Relaxed crystal structures

NiAlAsSe (P4/nmm), relaxed in r2SCAN+rVV10:
{"group": "P4/nmm", "origin": 2, "cell": {"a": 3.314, "c": 13.059}, "sites": [["Ni", "2c", 0.25, 0.25, 0.0572], ["Al", "2c", 0.25, 0.25, 0.6889], ["As", "2c", 0.25, 0.25, 0.8779], ["Se", "2c", 0.25, 0.25, 0.3787]]}

NiAlAsSe (P-3m1), relaxed in r2SCAN+rVV10:
{"group": "P-3m1", "cell": {"a": 3.679, "c": 13.821}, "sites": [["Ni", "2d", "1/3", "2/3", 0.9465], ["As", "2d", "1/3", "2/3", 0.1193], ["Al", "2d", "1/3", "2/3", 0.2945], ["Se", "2d", "1/3", "2/3", 0.6216]]}

NiAlAsSe (Pmmn), relaxed in r2SCAN+rVV10:
{"group": "Pmmn", "origin": 2, "cell": {"a": 3.727, "b": 4.065, "c": 11.06}, "sites": [["Ni", "2b", 0.25, 0.75, 0.0147], ["As", "2a", 0.25, 0.25, 0.1131], ["Al", "2b", 0.25, 0.75, 0.2562], ["Se", "2a", 0.25, 0.25, 0.6202]]}

NiAlAsSe (P3m1), relaxed in r2SCAN+rVV10:
{"group": "P3m1", "cell": {"a": 3.695, "c": 12.863}, "sites": [["Se", "1c", "2/3", "1/3", 0], ["Al", "1a", 0, 0, 0.0895], ["As", "1a", 0, 0, 0.2763], ["Ni", "1b", "1/3", "2/3", 0.356], ["As", "1c", "2/3", "1/3", 0.4564], ["Ni", "1b", "1/3", "2/3", 0.5504], ["Al", "1c", "2/3", "1/3", 0.6501], ["Se", "1b", "1/3", "2/3", 0.7446]]}

NiAlAsSe (Pca21), relaxed in r2SCAN+rVV10:
{"group": "Pca2_1", "cell": {"a": 6.693, "b": 7.894, "c": 6.161}, "sites": [["Al", "4a", 0.0563, 0.1558, 0], ["Ni", "4a", 0.0954, 0.6351, 0.0062], ["Se", "4a", 0.089, 0.1188, 0.3948], ["As", "4a", 0.093, 0.5854, 0.3726]]}

Al2Se3 (P3m1), relaxed in r2SCAN+rVV10:
{"group": "P3m1", "cell": {"a": 3.752, "c": 9.42}, "sites": [["Se", "1a", 0, 0, 0], ["Al", "1b", "1/3", "2/3", 0.1151], ["Se", "1b", "1/3", "2/3", 0.3622], ["Al", "1a", 0, 0, 0.5257], ["Se", "1c", "2/3", "1/3", 0.6566]]}

NiAlAsSe (P3m1), relaxed in r2SCAN+rVV10:
{"group": "P3m1", "cell": {"a": 3.687, "c": 31.704}, "sites": [["Se", "1c", "2/3", "1/3", 0], ["Al", "1b", "1/3", "2/3", 0.0359], ["As", "1b", "1/3", "2/3", 0.1119], ["Ni", "1a", 0, 0, 0.1438], ["As", "1c", "2/3", "1/3", 0.1876], ["Ni", "1a", 0, 0, 0.2203], ["Al", "1b", "1/3", "2/3", 0.2593], ["Ni", "1a", 0, 0, 0.2972], ["As", "1c", "2/3", "1/3", 0.329], ["Ni", "1a", 0, 0, 0.3725], ["As", "1b", "1/3", "2/3", 0.4087], ["Ni", "1a", 0, 0, 0.4497], ["As", "1c", "2/3", "1/3", 0.481], ["Al", "1c", "2/3", "1/3", 0.5565], ["Se", "1b", "1/3", "2/3", 0.5931], ["Se", "1a", 0, 0, 0.6984], ["Al", "1c", "2/3", "1/3", 0.7342], ["Se", "1c", "2/3", "1/3", 0.807], ["Al", "1a", 0, 0, 0.8568], ["Se", "1b", "1/3", "2/3", 0.8958]]}

NiAlAsSe (P3m1), relaxed in r2SCAN+rVV10:
{"group": "P3m1", "cell": {"a": 3.694, "c": 105.505}, "sites": [["Se", "1a", 0, 0, 0], ["Al", "1c", "2/3", "1/3", 0.0106], ["As", "1c", "2/3", "1/3", 0.0332], ["Al", "1b", "1/3", "2/3", 0.0429], ["As", "1b", "1/3", "2/3", 0.0659], ["Ni", "1a", 0, 0, 0.0755], ["As", "1c", "2/3", "1/3", 0.0885], ["Ni", "1a", 0, 0, 0.0985], ["Al", "1b", "1/3", "2/3", 0.11], ["Ni", "1a", 0, 0, 0.1215], ["As", "1c", "2/3", "1/3", 0.1315], ["Ni", "1a", 0, 0, 0.1441], ["As", "1b", "1/3", "2/3", 0.1554], ["Ni", "1a", 0, 0, 0.1671], ["As", "1c", "2/3", "1/3", 0.1787], ["Ni", "1a", 0, 0, 0.1903], ["As", "1b", "1/3", "2/3", 0.202], ["Ni", "1a", 0, 0, 0.2133], ["As", "1c", "2/3", "1/3", 0.2259], ["Ni", "1a", 0, 0, 0.2359], ["Al", "1b", "1/3", "2/3", 0.2474], ["Ni", "1a", 0, 0, 0.2589], ["As", "1c", "2/3", "1/3", 0.2689], ["Ni", "1a", 0, 0, 0.2815], ["As", "1b", "1/3", "2/3", 0.2928], ["Ni", "1a", 0, 0, 0.3044], ["As", "1c", "2/3", "1/3", 0.3161], ["Ni", "1a", 0, 0, 0.3276], ["As", "1b", "1/3", "2/3", 0.3391], ["Ni", "1a", 0, 0, 0.3508], ["As", "1c", "2/3", "1/3", 0.3624], ["Ni", "1a", 0, 0, 0.3737], ["As", "1b", "1/3", "2/3", 0.3863], ["Ni", "1a", 0, 0, 0.3963], ["Al", "1c", "2/3", "1/3", 0.4077], ["Ni", "1a", 0, 0, 0.4193], ["As", "1b", "1/3", "2/3", 0.429], ["Ni", "1a", 0, 0, 0.4422], ["As", "1c", "2/3", "1/3", 0.4518], ["Al", "1c", "2/3", "1/3", 0.4747], ["As", "1b", "1/3", "2/3", 0.4846], ["Al", "1b", "1/3", "2/3", 0.5069], ["Se", "1a", 0, 0, 0.5178], ["Se", "1b", "1/3", "2/3", 0.5496], ["Al", "1a", 0, 0, 0.5603], ["Se", "1a", 0, 0, 0.5822], ["Al", "1b", "1/3", "2/3", 0.5971], ["Se", "1c", "2/3", "1/3", 0.6089], ["Se", "1b", "1/3", "2/3", 0.6398], ["Al", "1a", 0, 0, 0.6504], ["Se", "1a", 0, 0, 0.6724], ["Al", "1b", "1/3", "2/3", 0.6871], ["Se", "1c", "2/3", "1/3", 0.699], ["Se", "1b", "1/3", "2/3", 0.7299], ["Al", "1a", 0, 0, 0.7405], ["Se", "1a", 0, 0, 0.7625], ["Al", "1b", "1/3", "2/3", 0.7772], ["Se", "1c", "2/3", "1/3", 0.7891], ["Se", "1b", "1/3", "2/3", 0.82], ["Al", "1a", 0, 0, 0.8306], ["Se", "1a", 0, 0, 0.8526], ["Al", "1b", "1/3", "2/3", 0.8673], ["Se", "1c", "2/3", "1/3", 0.8792], ["Se", "1b", "1/3", "2/3", 0.9101], ["Al", "1a", 0, 0, 0.9207], ["Se", "1a", 0, 0, 0.9427], ["Al", "1b", "1/3", "2/3", 0.9574], ["Se", "1c", "2/3", "1/3", 0.9693]]}

NiAlAsSe (P3m1), relaxed in r2SCAN+rVV10:
{"group": "P3m1", "cell": {"a": 3.721, "c": 12.537}, "sites": [["Se", "1c", "2/3", "1/3", 0], ["Al", "1a", 0, 0, 0.0905], ["As", "1a", 0, 0, 0.2821], ["Ni", "1b", "1/3", "2/3", 0.3607], ["As", "1c", "2/3", "1/3", 0.4705], ["Ni", "1b", "1/3", "2/3", 0.554], ["Al", "1a", 0, 0, 0.6431], ["Se", "1b", "1/3", "2/3", 0.7449]]}

NiAlAsSe (P-3m1), relaxed in r2SCAN+rVV10:
{"group": "P-3m1", "cell": {"a": 3.754, "c": 12.156}, "sites": [["As", "2c", 0, 0, 0.1005], ["Ni", "2d", "1/3", "2/3", 0.1703], ["Al", "2d", "2/3", "1/3", 0.2649], ["Se", "2d", "1/3", "2/3", 0.3705]]}

NiAlAsSe (P3m1), relaxed in r2SCAN+rVV10:
{"group": "P3m1", "cell": {"a": 3.744, "c": 17.707}, "sites": [["Se", "1a", 0, 0, 0], ["Al", "1c", "2/3", "1/3", 0.0616], ["Se", "1c", "2/3", "1/3", 0.1949], ["Al", "1b", "1/3", "2/3", 0.2777], ["As", "1a", 0, 0, 0.3559], ["Ni", "1b", "1/3", "2/3", 0.418], ["As", "1c", "2/3", "1/3", 0.4892], ["Ni", "1b", "1/3", "2/3", 0.5558], ["As", "1a", 0, 0, 0.6295], ["Ni", "1b", "1/3", "2/3", 0.6902], ["Al", "1c", "2/3", "1/3", 0.7506], ["Se", "1b", "1/3", "2/3", 0.8238]]}

NiAlAsSe (P3m1), relaxed in r2SCAN+rVV10:
{"group": "P3m1", "cell": {"a": 3.698, "c": 25.726}, "sites": [["Se", "1c", "2/3", "1/3", 0], ["Al", "1a", 0, 0, 0.0445], ["As", "1a", 0, 0, 0.1379], ["Ni", "1b", "1/3", "2/3", 0.1762], ["As", "1c", "2/3", "1/3", 0.2261], ["Ni", "1b", "1/3", "2/3", 0.2721], ["As", "1a", 0, 0, 0.3205], ["Ni", "1b", "1/3", "2/3", 0.3672], ["As", "1c", "2/3", "1/3", 0.417], ["Ni", "1b", "1/3", "2/3", 0.4598], ["Al", "1a", 0, 0, 0.503], ["Se", "1b", "1/3", "2/3", 0.5527], ["Se", "1a", 0, 0, 0.6787], ["Al", "1b", "1/3", "2/3", 0.7241], ["Al", "1b", "1/3", "2/3", 0.8244], ["Se", "1a", 0, 0, 0.8698]]}

NiAlAsSe (R-3m), relaxed in r2SCAN+rVV10:
{"group": "R-3m", "cell": {"a": 3.769, "c": 36.431}, "sites": [["Ni", "6c", 0, 0, 0.1455], ["Al", "6c", 0, 0, 0.076], ["As", "6c", 0, 0, 0.2086], ["Se", "6c", 0, 0, 0.3776]]}

NiAlAsSe (P-3m1), relaxed in r2SCAN+rVV10:
{"group": "P-3m1", "cell": {"a": 3.663, "c": 12.778}, "sites": [["Ni", "2d", "2/3", "1/3", 0.0545], ["As", "2d", "1/3", "2/3", 0.1288], ["Al", "2c", 0, 0, 0.2768], ["Se", "2d", "2/3", "1/3", 0.3726]]}
